Relaxed structures from a DFT study of MeCpH adsorbed on hydroxylated α-Al2O3(0001), with 15.3 bridging OH per nm²

They can include metastable forms and reference structures, such as a clean host or a free molecule. Learned potentials proposed many of the starting structures, and made any amorphous part.

The free adsorbate (C6H8), relaxed in r2SCAN+rVV10:
14
C6H8
C -1.969 0.099 -0.26
C -0.495 0.142 -0.078
C 0.321 1.217 -0.087
C 1.699 0.793 0.132
C 1.739 -0.544 0.278
C 0.347 -1.08 0.158
H -2.376 1.097 -0.417
H -2.248 -0.519 -1.119
H -2.468 -0.337 0.611
H 0.007 2.242 -0.235
H 2.548 1.463 0.169
H 2.613 -1.154 0.453
H 0.251 -1.8 -0.665
H 0.032 -1.618 1.061

A slab (Al49C6H29O84), relaxed in r2SCAN+rVV10 with the first 35 atoms held:
168
Lattice="12.5758 0 0 -6.2879 10.891 0 0 0 28" pbc="T T F"
Al 0.001 0 5
Al 8.085 1.556 5
Al 3.594 3.112 5
Al -0.897 4.668 5
Al 7.187 6.224 5
Al 2.696 7.78 5
Al -1.796 9.335 5
O 11.002 0.59 5.137
O 1.299 1.069 5.137
O 3.871 1.453 5.137
O 6.511 2.146 5.137
O 9.383 2.625 5.137
O -0.621 3.009 5.137
O 2.019 3.702 5.137
O 4.892 4.181 5.137
O 7.464 4.565 5.137
O -2.472 5.258 5.137
O 0.401 5.737 5.137
O 2.972 6.121 5.137
O 5.612 6.814 5.137
O -4.091 7.293 5.137
O -1.519 7.677 5.137
O 1.121 8.369 5.137
O 3.994 8.848 5.137
O 6.565 9.233 5.137
O -3.37 9.925 5.137
O -0.498 10.404 5.137
O 2.074 10.789 5.137
Al 5.391 1.038 6.002
Al 0.899 2.594 6.002
Al 8.984 4.149 6.002
Al 4.492 5.705 6.002
Al 0.001 7.261 6.002
Al -4.49 8.817 6.002
Al 3.594 10.373 6.002
Al 2.696 0.52 6.28
Al 10.78 2.075 6.281
Al 6.289 3.631 6.281
Al 1.797 5.187 6.281
Al -2.694 6.742 6.28
Al 5.39 8.299 6.281
Al 0.899 9.854 6.281
O 4.276 0.066 7.281
O 6.789 0.56 7.279
O 9.598 0.933 7.279
O -0.216 1.621 7.28
O 2.298 2.115 7.278
O 5.106 2.489 7.279
O 7.868 3.177 7.281
O 10.381 3.671 7.276
O 0.615 4.044 7.278
O 3.376 4.733 7.282
O 5.89 5.227 7.278
O 8.698 5.601 7.278
O -1.115 6.29 7.278
O 1.399 6.784 7.278
O 4.208 7.157 7.28
O 6.97 7.845 7.281
O -3.092 8.339 7.278
O -0.283 8.713 7.279
O 2.479 9.401 7.281
O 4.992 9.894 7.279
O -4.775 10.268 7.279
Al -0.897 4.668 8.149
Al -1.794 9.334 8.15
Al 0.001 -0.001 8.15
Al 8.087 1.555 8.151
Al 3.594 3.11 8.152
Al 7.187 6.222 8.15
Al 2.696 7.778 8.153
Al 5.389 1.039 8.611
Al 0.894 2.596 8.611
Al 8.981 4.15 8.611
Al 4.487 5.707 8.613
Al -0.002 7.262 8.611
Al -4.494 8.818 8.611
Al 3.591 10.374 8.613
O 8.361 0.121 9.465
O 11.185 0.478 9.472
O 1.115 0.966 9.466
O 3.871 1.677 9.464
O 6.694 2.034 9.469
O 9.196 2.521 9.465
O -0.627 3.231 9.459
O 2.202 3.586 9.471
O 4.706 4.077 9.466
O 7.462 4.79 9.464
O -2.29 5.149 9.462
O 0.212 5.632 9.46
O 2.968 6.344 9.466
O 5.795 6.703 9.469
O 8.298 7.19 9.466
O -1.521 7.902 9.463
O 1.304 8.258 9.469
O 3.807 8.745 9.469
O 6.564 9.457 9.464
O -3.186 9.814 9.468
O -0.684 10.3 9.466
Al 2.698 0.519 10.381
Al 10.779 2.076 10.395
Al 6.29 3.631 10.386
Al 1.791 5.182 10.392
Al -2.693 6.741 10.383
Al 5.39 8.299 10.387
Al 0.9 9.852 10.386
Al 12.558 0.023 10.72
Al 8.062 1.576 10.72
Al 3.572 3.136 10.724
Al -0.921 4.686 10.716
Al 7.163 6.246 10.721
Al 2.671 7.796 10.727
Al -1.818 9.354 10.72
O 6.939 0.443 11.612
H 4.834 0.594 11.643
O 9.6 1.103 11.577
O -0.415 1.545 11.622
O 2.466 1.993 11.63
H 0.318 2.184 11.636
O 5.115 2.658 11.569
O 7.665 3.099 11.629
O -2.053 3.559 11.598
H 8.422 3.71 11.644
O 0.617 4.212 11.561
O 3.171 4.656 11.628
O 6.043 5.112 11.612
H 3.92 5.276 11.647
O 8.704 5.771 11.57
O -1.322 6.209 11.624
O 1.539 6.667 11.605
H -0.563 6.817 11.645
O 4.215 7.325 11.57
O 6.765 7.768 11.629
O -2.941 8.223 11.612
H 7.519 8.381 11.648
O -0.278 8.881 11.571
O 2.271 9.32 11.632
O 5.148 9.783 11.617
O -4.764 10.436 11.568
O -2.213 10.877 11.628
H 3.024 9.935 11.657
H 7.346 0.157 12.433
H 2.931 1.67 12.406
H 6.45 4.822 12.432
H 1.885 6.369 12.45
H -2.531 7.932 12.429
H 5.558 9.481 12.432
H 9.745 1.413 12.472
H 5.281 2.929 12.471
H -1.681 3.358 12.463
H 0.743 4.51 12.468
H 8.864 6.056 12.47
H 4.378 7.584 12.476
H -0.116 9.161 12.471
H -4.597 10.709 12.47
H 1.203 2.577 13.822
H 11.331 1.233 13.945
H -2.094 4.758 14.631
C 0.098 5.297 14.637
H 0.047 6.376 14.572
H 10.012 2.144 14.729
C -0.665 3.13 14.727
C 0.836 3.105 14.715
C -1.067 4.419 14.667
C 1.221 4.551 14.677
H 2.243 4.904 14.653
C 11.077 1.9 14.777
H 1.253 2.576 15.581
H 11.244 1.34 15.703

A slab (Al49C6H29O84), relaxed in r2SCAN+rVV10 with the first 35 atoms held:
168
Lattice="12.5758 0 0 -6.2879 10.891 0 0 0 28" pbc="T T F"
Al 0.001 0 5
Al 8.085 1.556 5
Al 3.594 3.112 5
Al -0.897 4.668 5
Al 7.187 6.224 5
Al 2.696 7.78 5
Al -1.796 9.335 5
O 11.002 0.59 5.137
O 1.299 1.069 5.137
O 3.871 1.453 5.137
O 6.511 2.146 5.137
O 9.383 2.625 5.137
O -0.621 3.009 5.137
O 2.019 3.702 5.137
O 4.892 4.181 5.137
O 7.464 4.565 5.137
O -2.472 5.258 5.137
O 0.401 5.737 5.137
O 2.972 6.121 5.137
O 5.612 6.814 5.137
O -4.091 7.293 5.137
O -1.519 7.677 5.137
O 1.121 8.369 5.137
O 3.994 8.848 5.137
O 6.565 9.233 5.137
O -3.37 9.925 5.137
O -0.498 10.404 5.137
O 2.074 10.789 5.137
Al 5.391 1.038 6.002
Al 0.899 2.594 6.002
Al 8.984 4.149 6.002
Al 4.492 5.705 6.002
Al 0.001 7.261 6.002
Al -4.49 8.817 6.002
Al 3.594 10.373 6.002
Al 2.696 0.519 6.281
Al 10.78 2.075 6.281
Al 6.289 3.631 6.281
Al 1.797 5.187 6.281
Al -2.694 6.742 6.282
Al 5.39 8.299 6.282
Al 0.899 9.854 6.281
O 4.274 0.066 7.282
O 6.788 0.56 7.278
O 9.598 0.933 7.279
O -0.216 1.621 7.282
O 2.298 2.115 7.279
O 5.106 2.489 7.279
O 7.868 3.177 7.281
O 10.382 3.67 7.279
O 0.615 4.044 7.28
O 3.377 4.733 7.281
O 5.891 5.227 7.279
O 8.7 5.6 7.279
O -1.114 6.288 7.281
O 1.399 6.781 7.278
O 4.208 7.156 7.279
O 6.97 7.845 7.281
O -3.092 8.339 7.279
O -0.283 8.712 7.278
O 2.479 9.4 7.279
O 4.993 9.894 7.278
O -4.774 10.268 7.28
Al 3.595 3.111 8.15
Al 8.086 1.553 8.152
Al -0.897 4.666 8.152
Al 7.189 6.222 8.151
Al 2.696 7.778 8.151
Al -1.794 9.334 8.152
Al -6.287 10.889 8.151
Al 5.388 1.037 8.611
Al 0.895 2.594 8.612
Al 8.981 4.148 8.612
Al 4.49 5.707 8.611
Al -0.002 7.261 8.612
Al -4.493 8.818 8.612
Al 3.589 10.373 8.613
O 8.357 0.119 9.459
O 11.186 0.477 9.47
O 1.113 0.965 9.468
O 3.872 1.677 9.468
O 6.691 2.036 9.469
O 9.195 2.519 9.467
O -0.624 3.232 9.466
O 2.203 3.59 9.469
O 4.706 4.078 9.467
O 7.463 4.788 9.465
O -2.289 5.144 9.47
O 0.213 5.631 9.467
O 2.971 6.343 9.464
O 5.797 6.701 9.47
O 8.298 7.188 9.466
O -1.522 7.898 9.462
O 1.306 8.255 9.466
O 3.81 8.742 9.464
O 6.565 9.456 9.466
O -3.188 9.813 9.472
O -0.686 10.297 9.463
Al 2.697 0.517 10.387
Al 10.777 2.072 10.391
Al 6.291 3.628 10.386
Al 1.797 5.186 10.386
Al -2.694 6.741 10.385
Al 5.392 8.297 10.386
Al 0.898 9.849 10.395
Al 12.553 0.02 10.722
Al 8.058 1.569 10.723
Al 3.571 3.133 10.719
Al -0.921 4.688 10.725
Al 7.165 6.244 10.722
Al 2.675 7.799 10.72
Al -1.812 9.352 10.722
O 6.932 0.438 11.596
H 4.838 0.593 11.635
O 9.603 1.095 11.562
O -0.423 1.541 11.631
O 2.45 1.999 11.614
O 5.107 2.667 11.589
O 7.662 3.094 11.63
O -2.046 3.555 11.613
H 8.421 3.703 11.648
O 0.621 4.21 11.569
O 3.171 4.654 11.63
O 6.048 5.109 11.619
H 3.92 5.274 11.648
O 8.706 5.768 11.57
O -1.32 6.21 11.631
O 1.552 6.665 11.613
O 4.217 7.319 11.567
O 6.765 7.765 11.63
O -2.941 8.222 11.612
O -0.277 8.878 11.569
O 2.276 9.316 11.62
O 5.146 9.776 11.616
O -4.769 10.439 11.577
O -2.213 10.88 11.627
H 0.328 2.159 11.651
H -0.571 6.831 11.652
H 7.52 8.378 11.654
H 3.02 9.942 11.651
H 7.306 0.189 12.449
H 2.863 1.714 12.432
H -1.653 3.261 12.438
H 6.475 4.822 12.429
H 1.96 6.373 12.431
H -2.53 7.928 12.429
H 5.561 9.482 12.431
H 9.746 1.322 12.48
H 5.236 3.036 12.463
H 0.788 4.473 12.473
H 8.873 6.038 12.472
H 4.383 7.586 12.471
H -0.098 9.149 12.475
H -4.63 10.741 12.474
H 5.592 1.13 13.875
H -2.365 9.761 13.862
H 0.944 8.401 14.594
H 2.878 10.261 14.573
C 1.821 10.481 14.646
C 7.55 0.815 14.714
H 8.059 1.768 14.707
H -1.708 8.346 14.717
C -1.786 9.435 14.734
C 0.77 9.469 14.653
C -0.44 10.066 14.724
C 6.061 0.662 14.752
H 5.606 1.13 15.634
H -2.354 9.719 15.625

A slab (Al49C6H29O84), relaxed in r2SCAN+rVV10 with the first 35 atoms held:
168
Lattice="12.5758 0 0 -6.2879 10.891 0 0 0 28" pbc="T T F"
Al 0.001 0 5
Al 8.085 1.556 5
Al 3.594 3.112 5
Al -0.897 4.668 5
Al 7.187 6.224 5
Al 2.696 7.78 5
Al -1.796 9.335 5
O 11.002 0.59 5.137
O 1.299 1.069 5.137
O 3.871 1.453 5.137
O 6.511 2.146 5.137
O 9.383 2.625 5.137
O -0.621 3.009 5.137
O 2.019 3.702 5.137
O 4.892 4.181 5.137
O 7.464 4.565 5.137
O -2.472 5.258 5.137
O 0.401 5.737 5.137
O 2.972 6.121 5.137
O 5.612 6.814 5.137
O -4.091 7.293 5.137
O -1.519 7.677 5.137
O 1.121 8.369 5.137
O 3.994 8.848 5.137
O 6.565 9.233 5.137
O -3.37 9.925 5.137
O -0.498 10.404 5.137
O 2.074 10.789 5.137
Al 5.391 1.038 6.002
Al 0.899 2.594 6.002
Al 8.984 4.149 6.002
Al 4.492 5.705 6.002
Al 0.001 7.261 6.002
Al -4.49 8.817 6.002
Al 3.594 10.373 6.002
Al 2.696 0.519 6.281
Al 10.78 2.075 6.281
Al 6.289 3.631 6.281
Al 1.797 5.187 6.282
Al -2.694 6.742 6.281
Al 5.39 8.299 6.281
Al 0.899 9.854 6.281
O 4.275 0.065 7.281
O 6.789 0.559 7.277
O 9.598 0.932 7.278
O -0.216 1.621 7.28
O 2.298 2.115 7.278
O 5.106 2.489 7.279
O 7.868 3.177 7.28
O 10.382 3.671 7.277
O 0.615 4.045 7.279
O 3.376 4.733 7.282
O 5.89 5.227 7.279
O 8.699 5.601 7.278
O -1.114 6.289 7.28
O 1.4 6.782 7.279
O 4.208 7.156 7.28
O 6.97 7.845 7.281
O -3.092 8.338 7.278
O -0.282 8.712 7.279
O 2.479 9.4 7.28
O 4.992 9.893 7.278
O -4.774 10.268 7.279
Al -6.287 10.89 8.149
Al 8.087 1.555 8.151
Al 3.595 3.11 8.151
Al -0.898 4.666 8.151
Al 7.188 6.221 8.15
Al 2.696 7.778 8.152
Al -1.794 9.333 8.15
Al 5.389 1.038 8.61
Al 0.894 2.595 8.612
Al 8.981 4.149 8.611
Al 4.489 5.706 8.612
Al -0.001 7.26 8.612
Al -4.493 8.817 8.61
Al 3.591 10.375 8.612
O 8.357 0.118 9.46
O 11.186 0.475 9.47
O 1.116 0.964 9.464
O 3.87 1.677 9.463
O 6.693 2.033 9.468
O 9.194 2.518 9.461
O -0.625 3.231 9.462
O 2.202 3.587 9.473
O 4.705 4.076 9.467
O 7.462 4.789 9.463
O -2.288 5.148 9.463
O 0.214 5.632 9.467
O 2.971 6.344 9.466
O 5.796 6.702 9.469
O 8.298 7.188 9.466
O -1.52 7.899 9.464
O 1.305 8.257 9.47
O 3.808 8.745 9.468
O 6.566 9.456 9.463
O -3.186 9.812 9.468
O -0.684 10.299 9.466
Al 2.699 0.517 10.38
Al 10.775 2.072 10.399
Al 6.291 3.629 10.385
Al 1.796 5.186 10.389
Al -2.693 6.738 10.385
Al 5.391 8.298 10.384
Al 0.9 9.853 10.386
Al 12.558 0.021 10.717
Al 8.064 1.574 10.721
Al 3.572 3.133 10.723
Al -0.924 4.682 10.722
Al 7.164 6.243 10.721
Al 2.674 7.801 10.724
Al -1.817 9.352 10.721
O 6.937 0.443 11.611
H 4.834 0.592 11.642
O 9.601 1.101 11.567
O -0.415 1.543 11.616
O 2.464 1.992 11.627
H 0.322 2.177 11.638
O 5.115 2.656 11.568
O 7.662 3.098 11.627
O 10.519 3.557 11.59
H 8.423 3.704 11.645
O 0.621 4.209 11.566
O 3.171 4.654 11.632
O 6.04 5.111 11.611
O 8.704 5.769 11.569
O -1.321 6.205 11.631
O 1.551 6.667 11.615
H -0.567 6.82 11.648
O 4.216 7.327 11.57
O 6.767 7.766 11.628
O -2.941 8.221 11.611
H 7.524 8.376 11.644
O -0.276 8.876 11.568
O 2.273 9.323 11.631
O 5.156 9.779 11.623
O -4.763 10.435 11.568
O -2.213 10.876 11.627
H 3.925 5.267 11.651
H 3.019 9.947 11.654
H 7.343 0.16 12.434
H 2.923 1.671 12.408
H 6.445 4.822 12.432
H 1.956 6.373 12.435
H -2.538 7.933 12.433
H 5.585 9.458 12.42
H 9.729 1.358 12.486
H 5.282 2.923 12.472
H -1.742 3.314 12.468
H 0.761 4.477 12.474
H 8.871 6.035 12.472
H 4.377 7.597 12.474
H -0.108 9.141 12.471
H -4.59 10.704 12.47
H 11.908 0.688 13.813
H 1.282 2.746 13.825
H 9.417 0.309 14.745
C 11.544 1.141 14.748
H 8.632 2.83 14.718
C 10.049 1.187 14.755
C 9.655 2.477 14.753
C -0.624 2.584 14.78
C 0.793 3.028 14.764
C -1.744 3.342 14.774
H -1.771 4.425 14.768
H 0.871 4.112 14.877
H 11.966 0.562 15.578
H 1.366 2.567 15.574

A slab (Al49C6H29O84), relaxed in r2SCAN+rVV10 with the first 35 atoms held:
168
Lattice="12.5758 0 0 -6.2879 10.891 0 0 0 28" pbc="T T F"
Al 0.001 0 5
Al 8.085 1.556 5
Al 3.594 3.112 5
Al -0.897 4.668 5
Al 7.187 6.224 5
Al 2.696 7.78 5
Al -1.796 9.335 5
O 11.002 0.59 5.137
O 1.299 1.069 5.137
O 3.871 1.453 5.137
O 6.511 2.146 5.137
O 9.383 2.625 5.137
O -0.621 3.009 5.137
O 2.019 3.702 5.137
O 4.892 4.181 5.137
O 7.464 4.565 5.137
O -2.472 5.258 5.137
O 0.401 5.737 5.137
O 2.972 6.121 5.137
O 5.612 6.814 5.137
O -4.091 7.293 5.137
O -1.519 7.677 5.137
O 1.121 8.369 5.137
O 3.994 8.848 5.137
O 6.565 9.233 5.137
O -3.37 9.925 5.137
O -0.498 10.404 5.137
O 2.074 10.789 5.137
Al 5.391 1.038 6.002
Al 0.899 2.594 6.002
Al 8.984 4.149 6.002
Al 4.492 5.705 6.002
Al 0.001 7.261 6.002
Al -4.49 8.817 6.002
Al 3.594 10.373 6.002
Al 2.696 0.519 6.281
Al 10.78 2.075 6.281
Al 6.289 3.631 6.281
Al 1.797 5.187 6.28
Al -2.694 6.742 6.281
Al 5.391 8.298 6.281
Al 0.899 9.854 6.28
O 4.276 0.065 7.281
O 6.789 0.559 7.278
O 9.598 0.933 7.279
O -0.216 1.621 7.281
O 2.297 2.115 7.277
O 5.107 2.488 7.278
O 7.868 3.177 7.282
O 10.382 3.671 7.278
O 0.614 4.045 7.278
O 3.377 4.734 7.279
O 5.891 5.228 7.277
O 8.699 5.6 7.28
O -1.115 6.289 7.281
O 1.399 6.783 7.278
O 4.208 7.157 7.279
O 6.971 7.845 7.282
O -3.092 8.338 7.279
O -0.283 8.712 7.28
O 2.479 9.401 7.281
O 4.993 9.894 7.279
O -4.774 10.268 7.279
Al 3.595 3.111 8.149
Al 2.697 7.778 8.15
Al 8.086 1.554 8.151
Al -0.897 4.666 8.15
Al 7.187 6.222 8.153
Al -1.796 9.334 8.152
Al -6.285 10.89 8.152
Al 5.386 1.039 8.612
Al 0.897 2.593 8.611
Al 8.978 4.15 8.612
Al 4.49 5.706 8.611
Al -0.003 7.262 8.611
Al -4.493 8.817 8.613
Al 3.593 10.373 8.611
O 8.362 0.12 9.464
O 11.187 0.478 9.468
O 1.112 0.964 9.467
O 3.867 1.675 9.461
O 6.692 2.029 9.474
O 9.198 2.519 9.464
O -0.622 3.233 9.464
O 2.201 3.592 9.463
O 4.704 4.076 9.46
O 7.459 4.788 9.465
O -2.289 5.145 9.469
O 0.214 5.633 9.466
O 2.971 6.345 9.463
O 5.796 6.702 9.469
O 8.299 7.187 9.469
O -1.52 7.901 9.465
O 1.305 8.257 9.468
O 3.808 8.744 9.466
O 6.565 9.456 9.466
O -3.186 9.813 9.471
O -0.682 10.301 9.467
Al 2.696 0.519 10.396
Al 10.783 2.074 10.384
Al 6.283 3.627 10.393
Al 1.798 5.184 10.384
Al -2.694 6.742 10.388
Al 5.392 8.296 10.387
Al 0.9 9.852 10.381
Al 12.555 0.02 10.722
Al 8.065 1.577 10.721
Al 3.569 3.128 10.717
Al -0.92 4.689 10.721
Al 7.164 6.241 10.726
Al 2.673 7.797 10.72
Al -1.816 9.357 10.723
O 6.962 0.437 11.635
O 9.608 1.1 11.567
O -0.42 1.543 11.629
O 2.445 1.999 11.604
H 0.337 2.153 11.648
O 5.109 2.665 11.572
O 7.669 3.102 11.617
O -2.042 3.554 11.613
H 8.416 3.724 11.626
O 0.62 4.213 11.57
O 3.169 4.653 11.624
O 6.03 5.114 11.603
H 3.927 5.263 11.645
O 8.707 5.764 11.569
O -1.32 6.209 11.63
O 1.55 6.666 11.612
O 4.213 7.324 11.571
O 6.764 7.763 11.632
O -2.94 8.222 11.611
O -0.274 8.881 11.569
O 2.279 9.321 11.628
O 5.142 9.778 11.612
H 3.04 9.926 11.639
O -4.771 10.435 11.576
O -2.219 10.874 11.629
H 4.805 0.617 11.664
H -0.567 6.825 11.651
H 7.516 8.378 11.655
H 7.437 0.098 12.399
H -1.632 3.263 12.431
H 1.958 6.376 12.431
H -2.544 7.934 12.437
H 5.548 9.492 12.434
H 9.784 1.36 12.471
H 2.842 1.778 12.454
H 5.204 3 12.469
H 0.78 4.497 12.47
H 6.365 4.833 12.459
H 8.874 6.014 12.477
H 4.375 7.602 12.472
H -0.116 9.16 12.471
H -4.606 10.733 12.471
H 5.967 1.24 13.816
H 7.818 3.389 13.987
H 3.468 0.724 14.635
C 3.557 2.902 14.641
H 2.516 3.19 14.576
C 4.036 1.643 14.67
C 5.53 1.696 14.717
C 4.671 3.843 14.69
H 4.566 4.921 14.671
C 5.84 3.166 14.757
C 7.221 3.709 14.847
H 7.214 4.801 14.876
H 5.952 1.157 15.574
H 7.727 3.355 15.75
